Relaxed structures from a DFT study of these cases:
- an O vacancy with added 2 H near the interface of amorphous SiO2 on amorphous InGaZnO4 (model 2)
- an O vacancy near the interface of amorphous SiO2 on amorphous InGaZnO4 (model 2)

They can include metastable forms and reference structures, such as a clean host or a free molecule. Learned potentials proposed many of the starting structures, and made any amorphous part.

A periodic cell (Ga20H2In20O149Si35Zn20), relaxed in r2SCAN:
246
Lattice="11 0 0 0 11 0 0 0 26.7144" pbc="T T T"
O 4.769 2.925 0.006
O 1.501 6.87 0.036
In 0.044 9.076 0.044
O 3.543 9.062 0.151
Zn 8.963 0.996 0.271
O 6.986 1.265 0.304
Zn 10.637 3.351 0.501
O 7.203 3.822 0.566
O 6.751 6.866 0.721
H 10.2 7.541 0.716
O 7.015 9.433 1.06
Ga 2.58 10.53 1.115
O 9.792 10.459 1.067
Zn 2.783 7.659 1.339
Zn 0.096 6.183 1.447
Zn 6.096 0.096 1.565
O 9.463 2.378 1.724
Zn 2.264 2.62 1.661
O 3.995 6.255 1.728
O 0.875 4.141 1.843
O 1.452 9.155 1.758
O 4.218 10.97 1.89
O 9.141 5.506 1.987
O 1.59 0.881 2.083
Zn 10.542 0.797 2.455
In 8.654 9.265 2.541
In 5.771 6.684 2.59
In 7.915 3.45 2.651
O 1.291 6.74 2.928
O 3.346 3.376 2.994
H 10.173 8.461 3.054
O 6.517 2.056 3.347
In 2.858 5.36 3.273
O 7.429 7.684 3.474
O 8.836 0.072 3.551
O 6.813 5.11 3.617
Ga 1.287 8.524 3.59
Ga 4.437 10.18 3.595
O 3.317 8.719 3.68
O 6.289 10.305 3.669
In 0.149 3.723 3.771
Ga 8.614 6.087 3.766
Zn 4.711 2.44 3.96
Zn 1.879 0.81 4.163
O 0.194 1.741 4.213
O 9.217 4.136 4.338
O 4.444 6.32 4.429
O 3.782 0.666 4.489
Ga 7.259 0.768 4.508
O 0.829 10.075 4.579
O 9.723 6.884 4.927
Zn 10.051 0.255 5.136
O 1.558 4.699 5.095
Zn 6.838 8.695 5.123
Ga 5.758 5.188 5.293
Ga 3.583 7.788 5.406
O 4.56 3.707 5.542
O 1.637 7.812 5.513
O 8.586 1.468 5.686
O 4.936 9.113 5.813
Ga 2.778 3.675 6.146
O 8.211 9.668 6.092
O 6.126 1.023 6.221
In 0.165 6.374 6.247
O 6.557 6.788 6.167
O 2.42 1.855 6.372
In 9.055 3.343 6.432
O 7.053 4.284 6.375
Ga 1.022 9.529 6.428
In 4.197 0.211 6.524
O 10.955 0.052 6.896
O 3.832 6.83 7.014
O 2.635 9.921 7.235
Zn 7.84 0.467 7.31
Zn 6.159 2.762 7.262
O 9.498 5.296 7.325
Ga 7.696 5.868 7.326
Ga 0.89 1.53 7.424
O 10.921 3.084 7.413
Zn 5.459 7.84 7.431
O 10.824 8.403 7.487
Ga 8.993 8.893 7.537
O 2.824 4.198 7.895
O 8.021 2.34 8.144
O 1.021 6.135 8.236
Ga 2.926 6.032 8.369
O 8.159 7.474 8.363
O 4.373 0.665 8.592
Zn 10.977 4.517 8.753
O 8.341 10.181 8.771
Zn 3.303 2.563 8.86
O 5.373 3.106 8.987
O 5.374 8.816 9.001
O 1.64 1.464 9.108
O 7.138 5.3 9.063
Ga 0.61 7.877 9.246
In 3.481 9.761 9.157
O 2.526 7.803 9.564
Ga 8.557 2.737 9.834
O 4.142 5.821 9.796
Ga 8.681 6.199 9.801
Ga 5.611 4.689 9.911
Zn 9.789 10.607 10.02
O 0.459 9.622 10.059
O 9.92 1.541 10.179
O 9.431 4.411 10.213
O 10.289 7.097 10.249
In 7.006 8.967 10.248
In 5.243 1.376 10.416
Ga 0.653 2.014 10.53
O 3.665 2.689 10.838
O 0.997 3.844 10.819
O 7.306 2.171 11.103
Ga 3.659 7.119 11.129
O 3.454 10.627 11.054
O 7.843 7.15 11.168
O 6.061 10.643 11.286
O 8.692 9.756 11.511
Ga 2.695 3.944 11.654
O 5.87 4.765 11.747
O 5.272 7.891 11.845
In 1.54 10.143 11.755
Zn 10.527 4.696 11.934
O 0.883 1.13 12.109
O 2.951 5.712 12.229
In 9.625 7.968 12.239
O 2.683 8.295 12.291
In 7.597 0.407 12.43
Zn 6.89 3.414 12.666
In 4.384 9.674 12.729
In 6.656 6.441 12.755
O 10.746 6.324 12.864
Zn 1.433 7.072 13.17
O 0.284 9.076 13.313
O 2.561 3.442 13.426
O 6.174 1.851 13.485
O 8.052 4.746 13.541
O 10.314 3.468 13.607
O 8.959 0.706 13.848
O 8.136 7.589 13.829
O 2.423 10.516 13.807
In 0.931 2.116 13.903
O 5.593 10.485 14.175
In 3.448 5.099 14.252
O 5.261 6.238 14.41
Si 1.126 9.868 14.493
Si 9.149 4.1 14.576
Si 5.601 1 14.748
O 0.153 0.083 15.005
O 2.152 6.519 15.073
Si 9.511 10.973 15.141
O 4.144 1.554 15.209
O 8.977 9.477 15.349
O 8.284 3.025 15.433
Si 8.154 8.102 15.361
O 4.014 8.25 15.628
O 1.629 2.486 15.745
Si 5.285 7.249 15.713
O 9.846 5.008 15.751
O 6.589 8.159 15.811
O 1.429 8.932 15.77
O 6.579 1.147 16.047
Si 3.16 2.424 16.129
Si 2.508 7.773 16.055
O 3.865 3.999 16.154
O 9.171 0.774 16.493
Si 7.972 1.847 16.487
O 8.838 7.215 16.509
O 5.077 6.232 16.961
Si 9.407 5.828 17.081
Si 4.665 4.742 17.418
O 2.542 7.482 17.631
O 3.19 1.936 17.657
O 5.956 3.895 17.789
O 8.279 5.05 17.944
O 7.978 2.4 18.003
O 10.585 6.181 18.138
O 0.778 0.749 18.404
Si 7.41 3.814 18.503
O 3.699 4.775 18.687
Si 2.05 1.738 18.777
Si 2.609 7.87 19.2
O 1.425 3.146 19.263
O 9.913 9.732 19.258
O 3.011 9.411 19.454
Si 10.886 0.021 19.562
Si 10.882 6.511 19.705
O 1.178 7.463 19.81
O 2.932 1.043 19.949
O 3.706 7.002 19.996
O 7.328 3.815 20.108
Si 3.823 5.41 20.181
O 9.938 1.099 20.341
O 9.73 7.389 20.446
O 0.11 5.093 20.475
Si 2.593 10.571 20.517
Si 9.333 8.951 20.606
O 0.994 10.492 20.635
Si 1.26 3.958 20.652
O 5.239 5.165 20.855
O 2.636 4.732 21.034
O 7.744 8.988 20.965
Si 6.541 4.401 21.395
Si 9.395 0.556 21.781
O 0.984 2.848 21.796
O 9.85 9.953 21.836
O 7.773 0.477 21.877
O 3.246 10.447 21.958
O 7.474 5.453 22.159
Si 7.271 9.942 22.222
O 6.035 3.199 22.347
O 5.685 9.732 22.299
O 10.014 1.508 22.927
Si 4.457 10.503 23
Si 0.448 2.229 23.179
O 5.01 0.977 23.345
O 9.745 5.043 23.389
O 8.853 7.405 23.374
Si 8.339 5.866 23.458
Si 5.437 2.492 23.65
O 7.866 9.706 23.725
O 1.362 1.15 23.994
O 4.053 3.184 24.197
O 0.47 3.423 24.261
O 3.904 9.802 24.333
O 1.102 5.923 24.374
Si 8.912 8.659 24.4
Si 10.865 4.884 24.516
O 6.539 2.62 24.846
O 7.551 5.545 24.804
O 10.348 9.207 24.817
O 3.386 7.247 24.933
Si 4.098 8.637 25.424
Si 2.256 6.221 25.484
Si 1.185 1.171 25.619
O 5.699 8.446 25.562
Si 3.537 3.328 25.716
O 8.26 8.141 25.83
O 2.941 4.799 25.928
O 10.245 4.897 26.049
O 10.741 1.686 26.152
O 2.352 2.268 26.22
O 1.551 10.729 26.238
Si 6.38 2.681 26.465
Si 6.867 8.285 26.643
In 8.261 5.583 26.707

A periodic cell (Ga20H2In20O149Si35Zn20), relaxed in r2SCAN:
246
Lattice="11 0 0 0 11 0 0 0 26.7144" pbc="T T T"
In 8.336 5.625 0.011
O 3.579 9.062 0.126
O 7.016 1.359 0.204
Zn 9.054 1.078 0.275
Zn 10.758 3.485 0.589
O 7.248 3.874 0.564
H 10.142 7.506 0.554
O 6.761 6.864 0.739
O 6.88 9.44 0.986
O 9.764 10.446 1.041
Zn 5.934 0.108 1.09
Ga 2.581 10.51 1.105
Zn 2.7 7.599 1.231
Zn 2.368 2.538 1.75
O 3.933 6.25 1.698
O 4.241 0.012 1.835
O 9.532 2.431 1.759
O 1.465 9.156 1.772
O 1.036 4.042 1.982
Zn 10.604 6.842 2.012
O 1.631 0.832 2.132
O 9.092 5.526 2.064
Zn 10.576 0.751 2.455
In 8.443 9.331 2.503
In 7.908 3.431 2.646
In 5.704 6.639 2.589
H 9.902 8.299 2.823
O 1.3 6.822 2.922
O 3.522 3.373 2.967
In 2.758 5.283 3.171
O 6.565 2.039 3.395
O 7.354 7.649 3.495
Ga 4.549 10.223 3.519
O 8.889 0.048 3.551
O 6.764 5.071 3.634
Ga 1.535 8.567 3.626
O 3.468 8.736 3.691
In 0.08 3.659 3.783
O 6.373 10.224 3.755
Ga 8.495 6.05 3.85
Zn 4.777 2.422 4.023
O 0.191 1.681 4.232
Zn 1.913 0.815 4.254
O 9.162 4.091 4.37
O 4.396 6.247 4.413
O 3.845 0.629 4.49
Ga 7.303 0.74 4.513
O 0.883 10.032 4.593
O 9.836 6.822 4.775
O 1.541 4.662 5.074
Zn 10.071 0.197 5.154
Zn 6.837 8.674 5.166
Ga 5.715 5.151 5.319
Ga 3.664 7.718 5.436
O 1.734 7.785 5.529
O 4.563 3.65 5.619
O 8.613 1.408 5.714
O 4.97 9.042 5.928
Ga 2.755 3.636 6.136
O 8.261 9.617 6.093
O 6.152 0.983 6.239
In 0.198 6.344 6.204
O 6.576 6.742 6.16
O 2.377 1.809 6.303
In 9.039 3.299 6.445
O 7.041 4.248 6.39
Ga 1.055 9.492 6.444
In 4.253 0.118 6.523
O 10.97 10.998 6.911
O 3.904 6.715 7.031
Zn 7.851 0.432 7.33
Zn 6.136 2.727 7.265
O 9.511 5.281 7.271
Ga 7.699 5.82 7.333
O 2.65 9.905 7.26
Ga 0.889 1.494 7.42
O 10.905 3.04 7.422
Zn 5.495 7.769 7.492
O 10.849 8.354 7.47
Ga 9.021 8.859 7.552
O 2.785 4.133 7.897
O 8.013 2.311 8.159
O 1.036 6.107 8.216
Ga 2.936 5.967 8.37
O 8.173 7.435 8.357
O 4.394 0.637 8.59
Zn 10.982 4.498 8.726
O 8.357 10.144 8.783
Zn 3.316 2.523 8.865
O 5.375 3.081 9.002
O 5.383 8.769 9.046
O 1.651 1.433 9.099
O 7.145 5.277 9.076
Ga 0.631 7.844 9.242
In 3.499 9.737 9.172
O 2.544 7.772 9.56
Ga 8.57 2.717 9.838
O 4.131 5.769 9.814
Ga 8.69 6.185 9.807
Ga 5.619 4.66 9.924
Zn 9.808 10.589 10.026
O 0.475 9.594 10.054
O 9.936 1.523 10.178
O 9.449 4.396 10.197
O 10.303 7.079 10.245
In 7.02 8.957 10.274
In 5.252 1.354 10.427
Ga 0.671 2 10.523
O 3.663 2.655 10.847
O 1.014 3.827 10.822
O 7.322 2.16 11.113
Ga 3.668 7.1 11.13
O 3.471 10.611 11.062
O 7.857 7.137 11.175
O 6.075 10.629 11.303
O 8.709 9.748 11.523
Ga 2.712 3.931 11.654
O 5.875 4.749 11.758
In 1.551 10.129 11.751
Zn 10.548 4.686 11.924
O 5.278 7.871 11.86
O 0.894 1.116 12.105
O 2.955 5.7 12.237
In 9.64 7.956 12.243
O 2.689 8.282 12.289
In 7.612 0.401 12.441
Zn 6.902 3.401 12.676
In 4.39 9.657 12.745
In 6.668 6.427 12.763
O 10.759 6.312 12.861
Zn 1.445 7.059 13.175
O 0.29 9.07 13.312
O 2.579 3.429 13.428
O 6.176 1.842 13.489
O 8.065 4.744 13.533
O 10.327 3.468 13.606
O 8.977 0.726 13.848
O 8.147 7.587 13.83
O 2.432 10.505 13.805
In 0.942 2.111 13.895
O 5.602 10.476 14.186
In 3.457 5.09 14.256
O 5.271 6.227 14.414
Si 1.131 9.863 14.491
Si 9.162 4.103 14.573
Si 5.608 0.992 14.756
O 0.162 0.078 15.005
O 2.163 6.512 15.082
Si 9.52 10.986 15.143
O 4.15 1.54 15.221
O 8.965 9.497 15.339
O 8.289 3.033 15.43
Si 8.162 8.11 15.359
O 4.023 8.245 15.623
O 1.634 2.48 15.74
O 9.852 5.015 15.747
Si 5.294 7.242 15.713
O 6.599 8.149 15.814
O 1.434 8.926 15.767
O 6.59 1.151 16.051
Si 3.164 2.418 16.131
Si 2.518 7.773 16.056
O 3.876 3.99 16.152
O 9.184 0.789 16.495
Si 7.98 1.859 16.49
O 8.87 7.237 16.503
O 5.085 6.228 16.962
Si 9.406 5.837 17.074
Si 4.656 4.743 17.422
O 2.549 7.506 17.636
O 3.184 1.943 17.663
O 5.933 3.893 17.834
O 8.249 5.072 17.909
O 7.981 2.421 18.002
O 10.573 6.167 18.148
O 0.766 0.763 18.399
Si 7.408 3.834 18.506
O 3.658 4.806 18.665
Si 2.035 1.754 18.776
Si 2.591 7.897 19.206
O 1.41 3.166 19.254
O 9.892 9.75 19.25
O 3.004 9.433 19.472
Si 10.871 0.035 19.555
Si 10.868 6.525 19.709
O 1.148 7.501 19.795
O 2.91 1.065 19.957
O 3.671 7.02 20.011
O 7.367 3.861 20.113
Si 3.808 5.428 20.163
O 9.931 1.114 20.341
O 9.703 7.402 20.436
O 0.123 5.118 20.493
Si 2.571 10.594 20.528
Si 9.309 8.966 20.595
O 0.973 10.502 20.631
Si 1.262 3.968 20.652
O 5.253 5.205 20.778
O 7.717 9.021 20.949
O 2.65 4.725 21.033
Si 6.531 4.444 21.373
Si 9.4 0.568 21.783
O 0.99 2.843 21.782
O 9.831 9.958 21.83
O 7.778 0.511 21.881
O 3.2 10.49 21.984
O 7.419 5.496 22.188
Si 7.246 9.983 22.2
O 5.976 3.243 22.296
O 5.654 9.838 22.257
O 10.038 1.499 22.933
Si 4.435 10.584 22.997
Si 0.466 2.237 23.176
O 4.95 1.068 23.358
O 9.686 5.013 23.386
O 8.86 7.413 23.382
Si 8.311 5.884 23.477
Si 5.387 2.588 23.628
O 7.813 9.703 23.704
O 1.386 1.182 24.015
O 4.025 3.311 24.19
O 0.481 3.445 24.235
O 1.039 5.955 24.281
Si 8.884 8.685 24.385
O 3.943 9.88 24.352
Si 10.834 4.886 24.492
O 6.52 2.739 24.792
O 7.545 5.6 24.844
O 3.364 7.299 24.786
O 10.307 9.272 24.789
Si 2.185 6.336 25.369
Si 4.085 8.644 25.371
O 5.676 8.363 25.493
Si 1.225 1.24 25.643
Si 3.514 3.46 25.716
O 8.239 8.179 25.825
O 2.849 4.914 25.908
O 10.245 4.883 26.027
O 10.805 1.777 26.208
O 2.4 2.325 26.23
O 1.567 10.776 26.244
Si 6.394 2.802 26.411
O 1.446 7.148 26.539
Si 6.821 8.242 26.596
O 4.789 3.077 26.688
In 0.076 9.08 26.69

A periodic cell (Ga20H2In20O149Si35Zn20, charge +1, net moment 1 μB), relaxed in r2SCAN:
246
Lattice="11 0 0 0 11 0 0 0 26.7144" pbc="T T T"
O 1.359 6.875 0.023
O 6.884 1.269 0.128
In 10.913 9.04 0.123
O 3.554 9.076 0.123
Zn 8.905 1.008 0.242
Zn 10.597 3.328 0.511
O 7.155 3.799 0.55
Zn 5.635 0.008 0.743
O 6.683 6.803 0.693
O 6.646 9.389 0.863
H 10.136 7.656 1.083
O 9.573 10.399 1.113
Ga 2.451 10.544 1.129
Zn 2.742 7.633 1.249
Zn 0.105 6.134 1.506
O 9.391 2.336 1.702
Zn 2.222 2.614 1.676
O 3.956 6.264 1.72
O 4.123 0.064 1.802
O 0.83 4.13 1.836
O 1.432 9.13 1.789
O 9.144 5.497 1.912
O 1.503 0.885 2.115
In 8.109 9.558 2.438
Zn 10.478 0.811 2.525
In 7.909 3.468 2.645
In 5.738 6.722 2.579
O 3.293 3.366 3.032
O 1.326 6.764 2.956
In 2.882 5.375 3.308
O 7.519 7.74 3.36
O 6.552 2.153 3.489
Ga 4.534 10.276 3.473
O 8.858 0.081 3.598
O 6.843 5.177 3.585
Ga 8.622 6.099 3.648
Ga 1.532 8.527 3.638
O 3.477 8.772 3.687
O 6.372 10.273 3.723
In 0.21 3.703 3.818
Zn 4.709 2.477 3.972
Zn 1.887 0.845 4.263
O 0.162 1.724 4.272
O 9.268 4.269 4.307
O 4.503 6.343 4.421
O 3.846 0.664 4.473
Ga 7.29 0.841 4.573
O 0.868 10.021 4.583
O 9.874 7.067 4.693
H 9.445 7.905 5.033
O 1.581 4.75 5.149
Zn 10.045 0.098 5.203
Zn 6.897 8.703 5.169
Ga 5.811 5.205 5.294
O 1.786 7.797 5.518
Ga 3.724 7.807 5.459
O 4.597 3.733 5.562
O 8.671 1.434 5.762
O 8.653 9.26 5.817
O 5.068 9.099 5.912
O 6.654 6.806 6.129
Ga 2.815 3.683 6.172
O 6.222 1.007 6.268
O 2.413 1.859 6.292
In 0.309 6.36 6.258
In 9.132 3.379 6.415
O 7.107 4.295 6.353
In 4.298 0.172 6.519
Ga 1.111 9.525 6.452
O 0.034 0.027 6.919
O 3.96 6.772 7.027
O 9.577 5.389 7.124
O 2.736 9.893 7.218
Zn 6.183 2.819 7.266
Ga 7.768 5.881 7.316
Ga 0.922 1.545 7.414
O 10.966 3.112 7.446
Zn 7.931 0.641 7.451
Zn 5.564 7.801 7.498
O 10.941 8.358 7.474
Ga 9.101 8.877 7.542
O 2.857 4.178 7.926
O 8.074 2.474 8.161
O 1.108 6.125 8.281
Ga 3.014 6.026 8.391
O 8.226 7.482 8.367
O 4.427 0.682 8.584
O 8.426 10.222 8.638
Zn 0.182 4.471 8.845
Zn 3.365 2.544 8.874
O 5.425 3.118 9.002
O 7.219 5.305 9.046
O 5.439 8.838 9.02
O 1.693 1.459 9.086
In 3.541 9.78 9.17
Ga 0.694 7.876 9.267
O 2.608 7.814 9.571
O 4.235 5.841 9.802
Ga 8.749 6.22 9.812
Ga 8.627 2.786 9.864
Ga 5.693 4.699 9.918
O 0.521 9.64 10.03
Zn 9.828 10.598 9.987
O 9.965 1.541 10.138
O 9.514 4.446 10.201
O 10.343 7.136 10.255
In 5.292 1.386 10.438
In 6.976 8.919 10.365
Ga 0.703 1.991 10.515
O 3.699 2.676 10.846
O 1.044 3.839 10.783
O 7.37 2.189 11.111
Ga 3.724 7.128 11.14
O 3.499 10.637 11.065
O 7.896 7.122 11.193
O 6.098 10.662 11.315
O 8.717 9.754 11.457
Ga 2.741 3.948 11.646
In 1.58 10.144 11.749
O 5.925 4.766 11.75
O 5.344 7.915 11.846
Zn 10.578 4.698 11.949
O 0.908 1.127 12.101
O 3.004 5.714 12.217
In 9.672 7.977 12.249
O 2.739 8.297 12.302
In 7.653 0.423 12.428
Zn 6.918 3.41 12.692
In 6.71 6.426 12.79
In 4.405 9.689 12.764
O 10.798 6.331 12.861
Zn 1.484 7.073 13.175
O 0.316 9.092 13.295
O 2.565 3.452 13.41
O 6.197 1.84 13.483
O 8.083 4.758 13.544
O 10.338 3.474 13.599
O 9.017 0.709 13.838
O 8.178 7.613 13.829
O 2.451 10.524 13.803
In 0.95 2.114 13.896
O 5.621 10.478 14.202
In 3.473 5.09 14.255
O 5.282 6.242 14.406
Si 1.154 9.874 14.489
Si 9.177 4.103 14.578
Si 5.624 0.997 14.757
O 0.188 0.085 15.012
O 2.183 6.516 15.069
Si 9.546 10.986 15.149
O 4.163 1.547 15.214
O 8.298 3.023 15.412
Si 8.186 8.115 15.368
O 8.995 9.499 15.357
O 4.04 8.249 15.638
O 1.645 2.489 15.732
Si 5.31 7.245 15.717
O 9.864 5.001 15.759
O 6.621 8.146 15.814
O 1.452 8.925 15.754
O 6.603 1.153 16.052
Si 3.172 2.416 16.128
O 3.885 3.987 16.142
Si 2.531 7.772 16.054
O 9.202 0.797 16.493
Si 7.994 1.86 16.485
O 8.891 7.231 16.503
O 5.099 6.22 16.956
Si 9.406 5.826 17.08
Si 4.654 4.74 17.418
O 2.538 7.489 17.63
O 3.176 1.933 17.658
O 5.919 3.88 17.845
O 8.229 5.075 17.903
O 7.993 2.426 17.993
O 10.568 6.138 18.163
O 0.752 0.741 18.396
Si 7.402 3.828 18.5
O 3.63 4.808 18.639
Si 2.022 1.737 18.766
Si 2.574 7.882 19.198
O 1.389 3.143 19.252
O 9.884 9.718 19.254
Si 10.853 0.014 19.549
O 2.978 9.422 19.455
Si 10.861 6.502 19.719
O 1.135 7.486 19.796
O 2.897 1.051 19.951
O 3.65 7.008 20.013
O 7.363 3.831 20.109
Si 3.785 5.414 20.141
O 9.892 1.083 20.326
O 0.115 5.098 20.51
O 9.697 7.372 20.453
Si 2.553 10.58 20.513
Si 1.251 3.945 20.649
Si 9.302 8.936 20.598
O 0.955 10.499 20.637
O 5.237 5.183 20.735
O 2.644 4.696 21.024
O 7.709 8.971 20.961
Si 6.5 4.418 21.343
Si 9.358 0.541 21.766
O 0.975 2.825 21.788
O 9.81 9.937 21.835
O 7.738 0.462 21.887
O 3.2 10.459 21.961
O 7.379 5.484 22.154
Si 7.235 9.927 22.212
O 5.923 3.224 22.27
O 5.646 9.747 22.297
O 9.982 1.49 22.912
Si 4.421 10.529 22.984
Si 0.419 2.2 23.156
O 4.968 1.003 23.347
O 9.611 4.932 23.381
Si 8.261 5.846 23.447
O 8.866 7.357 23.398
Si 5.34 2.544 23.588
O 7.82 9.657 23.72
O 1.312 1.114 23.994
O 3.939 3.201 24.149
O 0.432 3.391 24.246
O 0.939 5.921 24.341
O 3.883 9.847 24.342
Si 8.869 8.624 24.403
Si 10.756 4.822 24.485
O 6.45 2.747 24.768
O 7.455 5.574 24.795
O 3.165 7.29 24.874
O 10.285 9.178 24.886
Si 2.088 6.222 25.441
O 5.57 8.223 25.401
Si 3.992 8.607 25.356
Si 1.112 1.146 25.611
Si 3.429 3.345 25.669
O 8.178 8.116 25.83
O 2.809 4.813 25.883
O 10.167 4.84 26.028
O 10.666 1.656 26.146
O 2.283 2.248 26.208
O 1.443 10.701 26.262
Si 6.302 2.743 26.381
Si 6.714 8.151 26.511
O 4.689 2.961 26.661
In 8.217 5.544 26.671

A periodic cell (Ga20H2In20O149Si35Zn20, charge +1, net moment 1 μB), relaxed in r2SCAN:
246
Lattice="11 0 0 0 11 0 0 0 26.7144" pbc="T T T"
O 6.881 1.277 0.104
O 3.557 9.058 0.141
Zn 8.953 0.951 0.262
Zn 10.605 3.372 0.598
O 7.172 3.774 0.566
H 10.399 7.18 0.575
O 6.774 6.817 0.718
Zn 5.685 0.009 0.772
H 9.821 7.532 0.914
O 6.678 9.382 0.897
O 9.644 10.266 1.047
Zn 2.7 7.56 1.224
Ga 2.524 10.547 1.168
O 9.399 2.27 1.696
Zn 2.212 2.613 1.736
O 4.012 6.248 1.691
O 4.18 0.06 1.836
O 1.391 9.18 1.765
O 9.069 5.427 1.973
O 1.536 0.874 2.14
O 0.781 4.079 2.057
Zn 10.926 5.947 2.414
Zn 10.518 0.774 2.539
In 8.153 9.504 2.463
In 5.769 6.711 2.584
In 7.905 3.396 2.655
O 1.546 6.83 2.84
O 3.407 3.35 2.965
In 2.962 5.319 3.295
O 7.544 7.699 3.428
O 6.549 2.072 3.469
Ga 4.577 10.26 3.505
O 8.901 0.049 3.566
O 6.806 5.127 3.628
Ga 1.573 8.562 3.631
O 3.493 8.782 3.68
Ga 8.55 6.011 3.779
O 6.408 10.232 3.751
Zn 4.733 2.438 3.993
In 0.171 3.59 4.05
Zn 1.914 0.791 4.298
O 0.174 1.607 4.324
O 9.161 4.048 4.348
O 10.203 6.622 4.307
O 4.508 6.342 4.424
O 3.86 0.64 4.496
Ga 7.299 0.794 4.585
O 0.873 10.004 4.597
O 1.637 4.715 5.131
Zn 10.014 0.05 5.238
Zn 6.915 8.684 5.2
Ga 5.778 5.189 5.328
O 1.79 7.786 5.502
Ga 3.717 7.785 5.462
O 4.575 3.713 5.553
O 8.65 1.4 5.763
O 5.047 9.079 5.921
O 8.458 9.548 6.001
O 6.66 6.798 6.13
Ga 2.822 3.661 6.2
In 0.249 6.369 6.172
O 6.195 0.991 6.277
O 2.406 1.838 6.309
O 7.044 4.278 6.418
In 4.287 0.142 6.543
In 9.053 3.331 6.465
Ga 1.1 9.501 6.461
O 0.024 10.998 6.949
O 3.97 6.728 7.021
O 9.534 5.38 7.061
O 2.72 9.868 7.239
Zn 6.171 2.755 7.309
Ga 7.742 5.865 7.338
Zn 7.9 0.512 7.416
Ga 0.904 1.527 7.422
O 10.948 3.102 7.408
O 10.895 8.337 7.439
Zn 5.549 7.792 7.502
Ga 9.073 8.88 7.575
O 2.836 4.162 7.952
O 8.051 2.379 8.18
O 1.081 6.12 8.218
Ga 2.992 6.021 8.388
O 8.216 7.459 8.372
O 4.417 0.663 8.602
Zn 0.18 4.465 8.809
O 8.391 10.176 8.755
Zn 3.353 2.527 8.897
O 5.41 3.1 9.032
O 5.43 8.812 9.036
O 1.676 1.46 9.092
O 7.215 5.284 9.071
Ga 0.675 7.85 9.244
In 3.534 9.754 9.186
O 2.59 7.778 9.553
O 4.217 5.822 9.805
Ga 8.742 6.203 9.828
Ga 8.617 2.753 9.871
Ga 5.68 4.688 9.933
O 0.523 9.616 10.024
Zn 9.837 10.593 10.034
O 9.971 1.533 10.154
O 9.515 4.423 10.181
O 10.34 7.114 10.251
In 7.018 8.948 10.33
In 5.282 1.37 10.46
Ga 0.703 1.992 10.533
O 1.046 3.839 10.788
O 3.68 2.649 10.87
O 7.366 2.177 11.131
Ga 3.722 7.11 11.144
O 3.497 10.623 11.073
O 7.893 7.133 11.193
O 6.101 10.647 11.321
O 8.731 9.755 11.512
Ga 2.738 3.939 11.662
O 5.916 4.761 11.763
In 1.575 10.132 11.751
Zn 10.577 4.689 11.942
O 5.33 7.901 11.861
O 0.911 1.119 12.114
O 3.001 5.704 12.23
In 9.668 7.967 12.263
O 2.724 8.285 12.287
In 7.637 0.411 12.46
Zn 6.922 3.409 12.7
In 6.702 6.431 12.788
In 4.405 9.67 12.77
O 10.794 6.32 12.861
Zn 1.48 7.063 13.175
O 0.315 9.084 13.301
O 2.564 3.447 13.428
O 6.183 1.848 13.495
O 8.086 4.758 13.543
O 10.343 3.478 13.611
O 8.176 7.603 13.841
O 2.454 10.508 13.806
O 9.008 0.733 13.856
In 0.949 2.112 13.912
O 5.627 10.482 14.199
In 3.473 5.088 14.267
O 5.282 6.239 14.412
Si 1.151 9.87 14.492
Si 9.178 4.11 14.584
Si 5.622 0.998 14.769
O 0.185 0.085 15.011
O 2.18 6.516 15.078
O 4.163 1.536 15.241
Si 9.543 10.995 15.157
O 8.301 3.035 15.428
Si 8.179 8.122 15.373
O 8.985 9.508 15.354
O 4.035 8.252 15.629
Si 5.307 7.25 15.716
O 1.649 2.478 15.752
O 9.86 5.019 15.763
O 6.612 8.157 15.814
O 1.442 8.925 15.761
O 6.61 1.154 16.058
Si 2.528 7.776 16.056
Si 3.175 2.414 16.15
O 3.887 3.988 16.154
O 9.207 0.804 16.505
Si 7.996 1.867 16.496
O 8.88 7.246 16.516
O 5.1 6.228 16.959
Si 9.399 5.839 17.087
Si 4.653 4.751 17.426
O 2.545 7.512 17.636
O 3.186 1.95 17.688
O 5.913 3.89 17.866
O 8.228 5.081 17.909
O 7.986 2.432 18.006
O 10.559 6.158 18.169
O 0.76 0.774 18.413
Si 7.399 3.837 18.513
O 3.624 4.841 18.643
Si 2.03 1.764 18.795
Si 2.567 7.92 19.2
O 1.4 3.177 19.264
O 9.869 9.764 19.259
O 2.978 9.457 19.462
Si 10.854 0.046 19.558
Si 10.854 6.542 19.72
O 1.12 7.536 19.786
O 2.889 1.077 19.993
O 3.636 7.047 20.022
O 7.364 3.848 20.124
Si 3.791 5.456 20.14
O 9.913 1.123 20.348
O 9.681 7.412 20.448
O 0.13 5.146 20.519
Si 2.546 10.597 20.538
Si 9.288 8.977 20.6
O 0.948 10.511 20.645
Si 1.265 3.991 20.655
O 5.258 5.245 20.706
O 2.662 4.731 21.033
O 7.694 9.035 20.965
Si 6.497 4.465 21.343
Si 9.389 0.575 21.788
O 0.988 2.874 21.795
O 9.809 9.962 21.844
O 7.769 0.527 21.917
O 3.166 10.444 22
O 7.381 5.521 22.161
Si 7.236 9.999 22.217
O 5.881 3.302 22.282
O 5.644 9.885 22.298
O 10.039 1.497 22.941
Si 4.397 10.613 23.004
Si 0.459 2.244 23.167
O 4.83 1.129 23.333
O 9.592 4.939 23.413
O 8.87 7.38 23.4
Si 8.257 5.873 23.461
Si 5.278 2.646 23.603
O 7.809 9.684 23.72
O 1.39 1.198 24.014
O 3.924 3.378 24.191
O 0.451 3.432 24.259
O 0.906 5.975 24.305
Si 8.873 8.659 24.388
O 3.962 9.926 24.397
Si 10.753 4.849 24.505
O 6.416 2.773 24.768
O 7.448 5.619 24.813
O 3.19 7.37 24.779
O 10.307 9.227 24.805
Si 2.046 6.384 25.377
O 5.596 8.22 25.437
Si 4.028 8.643 25.365
Si 1.19 1.279 25.63
Si 3.426 3.529 25.719
O 8.22 8.174 25.832
O 2.756 4.988 25.933
O 10.184 4.841 26.051
O 10.725 1.684 26.189
O 1.609 10.83 26.243
O 2.287 2.416 26.252
Si 6.288 2.756 26.382
Si 6.761 8.16 26.526
O 1.296 7.205 26.565
In 0.169 9.228 26.641
O 4.694 3.089 26.677
In 8.227 5.484 26.679
